Relaxed structures: amorphous As48In17Se35

A learned potential made each cell by melting and quenching, and DFT then relaxed it at 0 K.

A cell of the glass, with its volume free (As47In17Se34), relaxed in r2SCAN+rVV10:
98
Lattice="13.845 0 0 0 13.845 0 0 0 13.845" pbc="T T T"
As 8.915 0.984 0.425
Se 12.343 3.663 0.429
As 12.468 12.953 0.365
As 1.151 9.817 0.719
As 4.292 12.429 0.653
As 6.379 11.012 0.82
As 4.927 8.961 1.068
As 2.663 1.233 1.412
As 9.459 10.914 1.603
Se 13.57 6.824 1.9
As 1.974 7.787 1.871
As 2.733 3.651 1.999
Se 10.13 6.5 1.959
As 11.577 0.016 2.45
As 9.245 13.3 2.365
In 0.12 4.174 2.492
As 9.753 2.866 2.849
As 11.562 10.104 2.775
As 0.718 0.915 2.864
Se 6.06 1.854 2.903
As 8.572 5.03 2.963
As 4.062 12.022 3.086
As 6.509 11.818 3.167
Se 4.78 6.397 3.387
As 0.705 12.298 3.452
Se 1.78 8.786 4.066
As 12.14 12.141 4.101
As 11.74 3.49 4.246
In 5.252 4.037 4.173
As 6.815 9.645 4.239
As 8.127 1.677 4.365
In 4.352 0.378 4.581
Se 10.659 8.671 4.562
In 4.208 9.695 4.756
As 1.945 1.46 4.948
In 3.02 6.425 5.338
As 8.789 5.537 5.381
As 12.375 1.522 5.607
Se 0.47 5.712 5.625
Se 7.376 3.665 5.808
In 12.868 7.882 5.846
As 1.128 13.056 5.777
Se 9.051 12.148 5.952
Se 3.632 3.93 6.249
As 10.758 4.297 6.318
As 7.058 10.822 6.41
Se 3.065 11.706 6.395
As 10.089 1.883 6.614
Se 5.83 0.564 6.751
In 10.415 10.187 6.939
Se 4.267 8.012 7.017
Se 13.197 10.233 6.967
Se 7.959 8.753 7.272
As 0.04 2.365 7.412
Se 11.617 6.854 8.055
As 2.323 9.026 8.072
In 13.422 4.91 8.276
In 4.923 3.108 8.422
In 4.273 13.136 8.447
As 12.63 0.509 8.489
Se 10.461 1.531 8.951
Se 7.349 2.817 9.23
Se 3.012 1.552 9.343
As 1.252 7.212 9.364
In 12.922 8.904 9.375
Se 10.563 10.205 9.591
Se 8.115 6.299 9.752
Se 6.94 11.428 9.837
In 8.239 9.027 9.982
As 3.809 9.475 9.993
Se 4.312 4.957 10.349
As 10.186 5.256 10.437
As 3.176 11.813 10.5
Se 13.554 0.089 10.604
Se 0.255 4.367 10.916
As 6.441 0.326 11.181
In 6.698 4.205 11.37
As 2.606 7.753 11.373
Se 13.666 10.488 11.403
As 5.377 11.898 11.62
In 3.304 2.878 11.739
As 10.061 12.617 11.694
Se 11.167 7.03 11.836
In 13.329 2.208 12.234
Se 9.318 3.922 12.319
As 0.592 8.578 12.525
Se 5.635 1.985 12.808
As 5.739 7.862 12.838
Se 8.01 8.806 12.751
As 7.939 13.051 12.865
As 11.042 0.683 12.966
Se 1.781 0.98 13.032
In 13.315 5.866 13.062
In 9 6.361 13.474
As 3.351 10.326 13.544
As 10.984 11.047 13.499
Se 2.583 4.718 13.747
Se 6.368 5.703 13.735

A cell of the glass, with its volume free (As49In17Se36), relaxed in r2SCAN+rVV10:
102
Lattice="14.0437 0 0 0 14.0437 0 0 0 14.0437" pbc="T T T"
As 3.477 1.798 0.197
As 9.361 5.787 0.19
Se 12.411 8.558 0.154
Se 10.917 12.359 0.191
As 13.193 13.321 0.257
Se 5.862 7.186 0.587
Se 13.251 5.089 0.815
Se 7.825 0.188 0.985
Se 1.997 7.896 1.036
In 4.74 4.388 1.139
Se 0.393 11.585 1.346
As 0.976 3.576 1.385
In 3.993 9.561 1.683
Se 2.919 0.208 1.858
Se 6.041 11.114 1.93
Se 9.204 9.726 2.03
In 11.779 10.37 2.104
In 8.066 2.756 2.244
As 9.762 13.375 2.162
As 11.135 1.387 2.288
In 5.49 13.793 2.335
Se 8.427 5.678 2.399
As 2.563 4.848 2.876
Se 5.635 2.744 3.099
As 1.255 6.929 3.07
In 9.771 7.679 3.417
As 13.026 0.258 3.49
As 0.911 3.179 3.819
Se 4.979 7.838 3.817
Se 12.449 8.165 3.782
Se 2.609 10.378 3.858
Se 9.726 2.081 4.114
As 12.048 12.131 4.125
Se 13.12 4.59 4.239
In 5.532 10.546 4.54
As 2.785 8.151 4.741
Se 5.542 13.336 4.951
As 6.938 5.345 5.298
As 7.984 12.966 5.437
As 1.484 13.089 5.354
As 4.504 4.849 5.479
As 13.881 11.25 5.531
As 12.324 1.217 5.685
Se 8.057 10.536 5.707
Se 9.92 7.112 5.972
As 11.762 8.649 6.052
As 10.98 13.347 6.453
As 7.465 3.337 6.745
In 13.285 4.815 6.829
As 4.986 2.832 6.889
As 0.206 0.375 7.062
Se 4.549 9.996 7.052
As 6.672 6.886 7.282
Se 13.6 7.464 7.338
In 2.953 12.12 7.342
Se 1.514 3.677 7.534
As 4.239 6.328 7.531
As 12.941 12.377 7.636
Se 10.887 4.35 7.693
Se 7.491 13.509 7.73
In 6.667 11.071 8.149
As 10.072 0.866 8.195
As 7.347 4.916 8.708
As 10.183 9.849 8.675
As 4.901 4.329 8.905
As 4.349 13.853 8.909
As 11.629 2.573 9.145
As 9.301 7.444 9.096
Se 1.467 10.949 9.228
As 1.964 4.542 9.735
As 2.041 0.275 9.755
As 10.311 13.019 9.767
In 12.905 7.312 9.914
As 8.06 9.441 9.942
As 8.065 1.786 10.028
Se 11.993 9.967 10.208
In 3.651 10.095 10.235
Se 5.047 7.907 10.271
Se 5.349 12.178 10.364
Se 13.688 4.663 10.618
As 12.338 0.064 10.689
As 2.79 2.381 10.836
As 10.009 3.102 10.956
Se 10.517 6.699 11.063
In 5.666 2.353 11.228
Se 0.925 8.044 11.406
As 8.746 13.954 11.534
As 13.664 12.442 12.048
As 1.961 13.372 12.03
Se 8.292 9.976 12.234
As 10.746 1.16 12.375
In 10.693 9.061 12.371
In 4.101 7.544 12.645
As 1.459 1.649 12.776
Se 3.155 5.082 12.799
In 0.635 5.833 12.838
As 7.309 6.404 12.862
Se 3.362 10.127 13.017
Se 5.113 0.499 13.095
As 6.527 4.081 13.158
In 0.604 9.878 13.359
As 8.783 3.39 13.801

A cell of the glass, with its volume free (As47In17Se34), relaxed in r2SCAN+rVV10:
98
Lattice="13.8112 0 0 0 13.8112 0 0 0 13.8112" pbc="T T T"
As 11.816 0.824 0.011
Se 5.707 0.931 0.026
As 3.065 3.127 0.104
As 13.698 5.27 0.376
Se 5.506 10.743 0.508
As 2.37 5.448 0.639
Se 9.159 11.801 0.593
In 3.897 12.868 0.647
Se 1.386 0.068 0.76
In 8.257 0.422 1
As 6.601 6.637 1.093
As 5.083 2.75 1.496
Se 12.172 8.811 1.541
As 3.736 9.359 1.48
As 1.706 2.119 1.92
As 7.334 4.466 2.165
Se 9.952 5.183 2.279
As 4.53 7.101 2.299
Se 11.7 1.342 2.352
Se 0.904 11.029 2.585
In 10.22 7.759 2.863
In 13.247 13.19 3.014
Se 8.129 9.246 3.149
Se 1.209 7.478 3.283
Se 7.82 1.345 3.389
As 3.736 1.771 3.39
Se 4.343 13.282 3.355
As 13.376 9.2 3.569
In 6.235 7.652 4.27
Se 11.312 11.784 4.293
As 10.226 4.108 4.422
Se 6.674 4.909 4.379
Se 12.634 4.447 4.473
In 9.478 13.641 4.587
In 2.362 11.963 4.744
Se 1.023 0.623 4.763
Se 4.003 9.878 5.112
Se 10.867 7.778 5.484
In 2.133 8.034 5.635
Se 7.57 12.023 5.7
As 2.802 4.114 5.789
In 8.923 9.766 5.759
In 13.122 2.219 5.877
As 9.391 5.876 6.004
Se 0.659 10.923 6.496
Se 10.888 1.037 6.608
As 4.634 2.579 6.645
Se 3.743 6.151 6.612
Se 6.901 8.24 6.76
In 12.234 12.456 6.831
In 12.97 5.534 6.998
Se 0.185 7.844 7.403
Se 0.991 3.594 7.503
In 5.206 10.227 7.536
Se 3.887 12.717 7.63
As 6.151 4.3 7.722
As 7.018 0.832 7.826
Se 10.582 4.961 7.846
Se 10.454 10.87 7.97
In 8.339 12.415 8.307
Se 0.111 13.711 8.673
As 3.58 2.091 8.839
As 7.858 2.831 8.932
In 1.736 11.504 8.939
In 2.154 6.589 9.071
Se 3.333 9.199 9.133
As 5.141 0.184 9.321
As 9.073 8.456 9.3
Se 6.677 10.78 9.693
As 4.728 4.118 9.769
As 7.555 6.556 9.863
Se 11.291 7.632 9.923
As 11.522 2.113 10.046
As 13.407 5.212 10.323
Se 0.132 10.356 10.758
As 13.069 0.37 10.911
As 6.398 2.671 10.911
As 9.546 0.965 11.111
As 1.502 3.831 11.056
As 11.038 12.708 11.138
As 9.12 5.397 11.289
As 9.156 9.921 11.313
In 4.514 9.975 11.514
As 6.246 7.657 11.591
As 11.869 3.873 11.736
Se 3.103 12.343 11.691
As 2.452 5.974 11.99
As 11.201 8.617 12.101
As 0.113 6.812 12.2
As 7.471 4.144 12.603
As 1.324 10.96 12.717
As 5.544 5.672 12.9
As 0.079 3.152 12.982
As 7.935 8.65 13.05
As 2.641 8.825 13.116
As 9.65 6.917 13.182
As 9.767 2.004 13.321
As 11.332 12.227 13.571

A cell of the glass, with its volume free (As49In17Se36), relaxed in r2SCAN+rVV10:
102
Lattice="14.0066 0 0 0 14.0066 0 0 0 14.0066" pbc="T T T"
In 1.364 1.269 0.125
Se 7.565 4.024 0.386
As 5.576 5.357 0.632
Se 10.978 6.152 0.633
Se 9.32 0.334 0.691
Se 2.972 10.64 0.711
In 11.155 2.222 0.762
In 6.686 1.004 0.884
Se 6.354 12.284 0.912
Se 13 0.416 1.105
Se 3.834 0.947 1.19
Se 1.031 6.988 1.231
As 10.971 11.376 1.232
In 2.162 4.548 1.576
As 6.576 7.421 1.609
Se 12.889 10.004 1.824
In 9.211 4.892 2.286
In 13.012 5.767 2.45
Se 4.524 4.479 2.62
As 4.383 8.001 2.669
Se 0.16 3.459 2.773
Se 1.117 13.172 2.878
As 7.577 9.929 3.209
In 9.326 0.498 3.326
Se 10.666 2.983 3.267
Se 6.952 1.636 3.46
As 5.129 10.201 3.563
As 10.704 8.447 3.808
As 3.22 13.008 3.925
Se 1.463 9.331 4.007
In 13.591 11.282 4.099
Se 7.814 6.034 4.17
Se 11.514 13.547 4.418
Se 7.91 11.973 4.508
Se 11.784 6.487 4.613
Se 3.159 1.185 4.911
As 4.911 7.034 4.883
As 8.472 8.216 4.917
In 5.634 0.811 5.657
Se 11.686 9.72 5.655
In 10.165 11.832 5.809
Se 3.083 4.068 5.938
As 2.778 6.448 5.947
As 4.858 9.329 5.881
As 13.662 1.868 6.032
As 2.333 12.038 6.124
As 2.371 9.574 6.153
As 13.772 4.38 6.365
Se 0.103 12.631 6.46
Se 7.735 1.788 6.91
Se 5.586 12.371 6.87
As 11.439 1.827 7.114
As 1.29 1.597 7.93
As 1.698 4.038 7.919
As 11.81 4.124 7.901
As 6.736 6.734 7.955
Se 3.942 6.761 8.044
As 7.783 9.005 7.972
As 9.768 7.441 8.136
As 3.575 12.718 8.116
Se 9.426 12.824 8.116
As 4.805 1.886 8.498
As 8.779 5.093 8.519
As 13.219 10.258 8.597
As 6.913 0.516 8.836
As 3.023 10.415 9.111
As 13.315 7.766 9.205
In 11.797 0.254 9.32
As 6.024 3.759 9.579
In 1.993 7.737 9.596
As 9.705 11.225 9.894
Se 0.025 1.855 10.035
As 13.125 4.098 9.984
As 0.888 11.317 10.085
As 7.931 2.308 10.282
As 6.35 6.927 10.375
As 12.086 11.704 10.409
As 7.658 9.043 10.482
As 3.558 1.523 10.634
As 9.762 7.68 10.611
Se 4.721 10.396 10.751
As 8.417 5.568 10.93
As 5.144 13.691 11.225
As 11.003 3.813 11.274
Se 8.578 12.641 11.454
As 13.016 8.085 11.595
Se 10.903 1.46 11.654
As 4.893 3.31 11.803
Se 3.044 6.572 11.786
As 0.862 9.662 11.89
As 6.507 1.487 12.179
Se 1.578 13.403 12.365
In 3.605 9.012 12.726
In 0.517 6.086 12.769
Se 1.835 3.65 13.092
In 7.798 10.866 13.27
As 12.095 4.346 13.434
Se 6.243 8.555 13.442
As 12.181 12.74 13.513
In 4.019 12.863 13.547
Se 10.07 9.699 13.776
In 0.481 11.396 13.939

A cell of the glass, with its volume free (As47In17Se34), relaxed in r2SCAN+rVV10:
98
Lattice="13.8431 0 0 0 13.8431 0 0 0 13.8431" pbc="T T T"
As 7.753 6.76 0.009
As 9.248 4.791 0.051
As 0.411 7.319 0.416
Se 3.113 4.116 0.947
Se 7.554 10.492 1.171
As 9.377 12.012 1.39
As 9.466 1.769 1.532
Se 4.372 7.886 1.598
In 0.629 4.858 1.715
In 11.013 9.976 1.732
Se 1.443 1.159 1.822
As 10.753 5.822 1.755
As 9.258 7.803 1.753
As 7.934 3.666 1.877
Se 4.297 11.483 1.993
In 1.792 12.404 2.131
As 5.972 13.196 2.057
Se 12.914 12.201 2.213
In 12.458 1.1 2.347
In 1.843 8.406 2.518
In 3.979 5.624 2.942
As 8.82 13.798 3.135
Se 5.066 1.201 3.293
Se 12.651 3.604 3.374
Se 12.4 8.378 3.425
As 9.295 4.866 3.589
As 7.779 6.85 3.561
Se 1.567 6.19 3.951
Se 1.791 10.51 4.204
Se 5.788 4.434 4.308
Se 10.79 0.383 4.379
Se 6.467 10.396 4.401
In 13.015 10.842 4.448
As 2.259 3.071 4.783
As 2.268 0.532 4.874
In 7.014 1.11 4.991
As 13.729 3.194 5.528
Se 4.038 7.806 5.704
In 11.112 8.074 5.693
As 5.143 11.94 5.676
As 13.755 0.697 5.752
Se 8.578 7.489 5.783
In 8.261 10.322 6.22
Se 11.001 10.713 6.22
Se 8.065 3.056 6.3
In 4.543 5.398 6.364
Se 7.026 13.004 6.81
As 4.535 2.021 7.03
As 2.719 3.632 7.15
As 3.13 0.011 7.15
Se 12.539 6.653 7.277
Se 4.182 10.818 7.628
As 0.212 8.454 7.72
As 10.756 3.688 7.844
As 0.207 12.061 7.817
As 9.189 1.676 7.909
In 5.317 8.377 7.882
As 0.897 0.623 8.055
Se 6.33 5.832 8.325
As 1.828 6.821 8.722
Se 7.616 9.614 8.654
As 11.941 12.705 8.977
As 5.559 2.629 9.28
Se 12.537 3.375 9.47
As 10.988 10.46 9.544
As 9.281 4.784 9.552
In 5.871 11.612 9.586
As 4.677 4.904 9.846
Se 3.448 8.206 9.798
As 8.093 2.623 9.942
As 13.155 9.335 9.87
As 1.05 11.25 10.079
Se 3.706 13.196 10.314
Se 7.604 13.457 10.347
As 12.455 7.091 10.801
As 0.839 6.064 10.932
Se 13.321 12.801 10.987
As 4.485 1.43 11.215
As 11.015 4.085 11.276
Se 2.344 2.481 11.422
As 10.637 1.627 11.736
Se 5.5 10.051 11.754
Se 8.77 7.572 11.875
As 10.466 11.248 11.874
Se 5.708 5.008 11.984
As 1.863 7.793 12.353
In 8.122 10.07 12.43
As 7.677 13.349 12.763
In 1.213 0.686 12.992
In 4.26 12.048 12.962
As 8.528 1.809 13.062
As 11.977 7.554 13.16
As 12.159 10.029 13.161
Se 13.323 3.782 13.319
In 3.753 6.237 13.321
Se 1.646 11.854 13.254
As 12.518 1.566 13.446
As 5.54 0.413 13.716

A cell of the glass, with its volume free (As49In17Se36), relaxed in r2SCAN+rVV10:
102
Lattice="14.0765 0 0 0 14.0765 0 0 0 14.0765" pbc="T T T"
As 8.556 0.963 0.441
As 14.001 1.41 0.531
In 13.35 7.266 0.489
Se 1.268 9.009 0.451
As 12.197 13.781 0.46
As 8.825 3.415 0.642
As 7.3 8.139 0.694
Se 6.373 3.942 0.775
As 5.435 9.793 0.824
As 6.615 11.933 1.133
As 12.394 11.37 1.257
Se 0.669 5.169 1.39
As 6.031 1.6 1.527
In 2.633 6.89 1.782
Se 3.587 1.859 2.225
In 10.683 6.094 2.249
Se 9.022 8.711 2.279
As 11.091 0.169 2.629
Se 11.554 3.429 2.621
Se 10.536 11.905 2.736
As 0.23 12.027 2.7
Se 12.424 7.871 3.024
As 9.246 2.988 3.083
Se 4.757 5.89 3.251
As 13.362 0.048 3.717
In 0.127 6.058 3.909
Se 5.379 10.406 3.912
Se 8.828 5.248 3.989
Se 1.854 8.137 4.083
In 7.754 9.522 4.434
Se 1.387 3.626 4.45
As 5.509 0.426 4.739
In 4.46 8.082 4.726
As 13.426 10.741 4.663
As 2.46 12.982 4.974
In 3.781 4.338 5.129
Se 7.823 13.892 5.056
As 12.267 12.779 5.54
Se 5.758 2.649 5.648
Se 6.908 7.459 6.025
In 10.448 4.557 6.088
As 9.442 10.673 6.13
As 1.074 0.59 6.24
Se 11.634 2.09 6.196
Se 12.774 5.802 6.178
As 1.287 11.144 6.201
In 13.976 3.445 6.588
As 4.36 13.211 6.586
Se 4.159 9.659 6.943
As 10.514 8.61 7.004
As 13.971 12.864 7.418
Se 4.166 5.269 7.563
In 7.645 13.782 7.605
As 3.025 0.867 7.764
Se 8.499 4.625 7.776
As 7.638 10.972 7.758
Se 1.068 7.432 7.871
As 6.326 8.744 7.947
Se 12.338 9.934 7.916
In 4.819 2.88 8.421
As 11.901 1.118 8.453
As 2.635 9.033 8.717
As 8.891 8.134 8.863
Se 9.993 13.816 8.926
Se 0.754 3.151 8.97
Se 6.194 0.874 9.349
Se 11.8 6.262 9.289
In 2.133 5.411 9.539
Se 2.554 13.477 9.552
As 9.004 3.311 9.72
As 11.474 3.154 9.824
In 11.082 11.324 9.772
As 8.618 10.32 9.89
In 13.482 8.199 9.99
Se 3.923 7.608 10.157
As 10.18 7.115 10.743
Se 6.862 6.029 10.832
Se 1.207 10.357 10.839
Se 3.614 3.431 10.895
As 12.859 12.92 11.081
In 0.947 0.621 11.247
As 8.936 5.064 11.486
Se 0.537 6.294 11.617
As 5.512 11.995 11.554
As 7.845 12.752 11.703
Se 11.922 9.498 11.922
As 11.364 2.346 12.194
In 2.286 8.114 12.248
As 7.606 1.068 12.317
In 5.236 4.775 12.424
As 5.753 9.657 12.353
As 10.997 13.921 12.382
As 13.738 2.64 12.486
As 13.665 11.046 12.525
As 8.168 9.376 12.787
As 5.234 0.962 13.37
Se 4.196 6.83 13.709
As 8.59 11.619 13.748
Se 11.055 6.384 13.785
As 4.755 12.676 13.764
As 1.766 14.053 13.793
As 2.977 2.11 14.041
